Relaxed structures from a DFT study of gaseous In(CH2SiMe3)Cl2; name: dichloro(trimethylsilylmethyl)indium

They can include metastable forms and fragments. An ion may have rearranged or come apart. Learned potentials proposed many of the starting structures.

The neutral form of In(CH2SiMe3)Cl2 (4 C, 2 Cl, 11 H, 1 In and 1 Si atoms, singlet), relaxed in ωB97X-D3(BJ):
19
pbc="F F F"
In 0.312 2.522 -0.67
C 1.429 -1.202 -0.665
Si -0.17 -0.506 0.003
C -1.445 -1.849 0.254
C 0.172 0.364 1.638
C -0.794 0.806 -1.186
H 2.168 -0.404 -0.837
H 1.87 -1.923 0.042
H 1.265 -1.724 -1.621
H -2.38 -1.438 0.667
H -1.077 -2.62 0.95
H -1.686 -2.343 -0.701
H 0.423 -0.36 2.43
H 1.038 1.049 1.574
H -0.699 0.945 1.985
H -0.621 0.536 -2.238
H -1.859 1.038 -1.038
Cl -0.536 4.357 0.459
Cl 2.589 2.752 -1.046

The cation of In(CH2SiMe3)Cl2 (4 C, 2 Cl, 11 H, 1 In and 1 Si atoms, charge +1, doublet), relaxed in ωB97X-D3(BJ):
19
pbc="F F F"
In 1.095 1.016 -1.93
C -1.522 0.994 0.986
Si -0.181 -0.151 0.438
C 0.236 -1.574 1.553
C -0.599 -0.849 -1.285
C 1.452 0.866 0.371
H -2.478 0.449 1.05
H -1.656 1.831 0.283
H -1.304 1.408 1.982
H -0.663 -2.202 1.671
H 1.042 -2.197 1.136
H 0.541 -1.222 2.549
H 0.146 -1.536 -1.718
H -1.479 -1.478 -1.058
H -1.01 -0.175 -2.063
H 1.474 1.886 0.778
H 2.427 0.36 0.433
Cl 2.676 -0.259 -2.904
Cl -0.198 2.832 -2.273

The anion of In(CH2SiMe3)Cl2 (4 C, 2 Cl, 11 H, 1 In and 1 Si atoms, charge -1, doublet), relaxed in ωB97X-D3(BJ):
19
pbc="F F F"
In -2.821 0.058 1.119
C 0.424 -1.61 0.359
Si 0.343 0.203 -0.111
C 2.074 0.927 0.149
C -0.053 0.361 -1.942
C -0.907 1.125 0.895
H 0.58 -1.728 1.443
H 1.247 -2.116 -0.173
H -0.52 -2.118 0.108
H 2.099 1.996 -0.123
H 2.828 0.401 -0.463
H 2.376 0.842 1.206
H -0.057 1.42 -2.254
H -1.045 -0.067 -2.15
H 0.693 -0.172 -2.556
H -1.099 2.123 0.469
H -0.564 1.254 1.936
Cl -3.22 -1.365 -0.859
Cl -2.379 -1.535 2.946

The neutral form of In(CH2SiMe3)Cl (4 C, 1 Cl, 11 H, 1 In and 1 Si atoms, doublet), relaxed in ωB97X-D3(BJ):
18
pbc="F F F"
In -2.182 -0.675 2.044
C 1.545 0.493 0.82
Si 0.066 0.13 -0.261
C 0.269 0.934 -1.942
C -0.118 -1.727 -0.484
C -1.489 0.785 0.562
H 1.424 0.038 1.815
H 1.682 1.578 0.952
H 2.466 0.089 0.37
H 0.353 2.029 -1.849
H 1.178 0.567 -2.446
H -0.591 0.716 -2.595
H -1.052 -1.978 -1.014
H -0.117 -2.249 0.489
H 0.717 -2.143 -1.069
H -1.32 1.722 1.117
H -2.314 0.937 -0.15
Cl -0.516 -1.247 3.641

The cation of In(CH2SiMe3)Cl (4 C, 1 Cl, 11 H, 1 In and 1 Si atoms, charge +1, singlet), relaxed in ωB97X-D3(BJ):
18
pbc="F F F"
In -1.506 -0.603 2.11
C 1.618 0.605 0.741
Si 0.152 0.209 -0.339
C 0.209 0.981 -2.02
C -0.087 -1.657 -0.401
C -1.392 0.817 0.614
H 1.545 0.15 1.746
H 1.742 1.692 0.875
H 2.545 0.218 0.291
H 0.268 2.079 -1.949
H 1.096 0.631 -2.57
H -0.682 0.723 -2.613
H -1.062 -1.942 -0.83
H 0.026 -2.159 0.584
H 0.687 -2.126 -1.029
H -1.315 1.815 1.068
H -2.328 0.742 0.037
Cl -1.514 -2.174 3.683

The anion of In(CH2SiMe3)Cl (4 C, 1 Cl, 11 H, 1 In and 1 Si atoms, charge -1, singlet), relaxed in ωB97X-D3(BJ):
18
pbc="F F F"
In -2.534 -0.841 1.865
C 1.572 0.517 0.783
Si 0.009 0.152 -0.197
C 0.248 0.884 -1.933
C -0.072 -1.719 -0.456
C -1.493 0.79 0.644
H 1.468 0.101 1.797
H 1.734 1.605 0.87
H 2.462 0.073 0.305
H 0.363 1.98 -1.881
H 1.141 0.468 -2.433
H -0.628 0.67 -2.57
H -0.988 -2.007 -1
H -0.077 -2.236 0.518
H 0.795 -2.088 -1.032
H -1.238 1.6 1.35
H -2.246 1.168 -0.071
Cl -0.515 -1.117 3.441
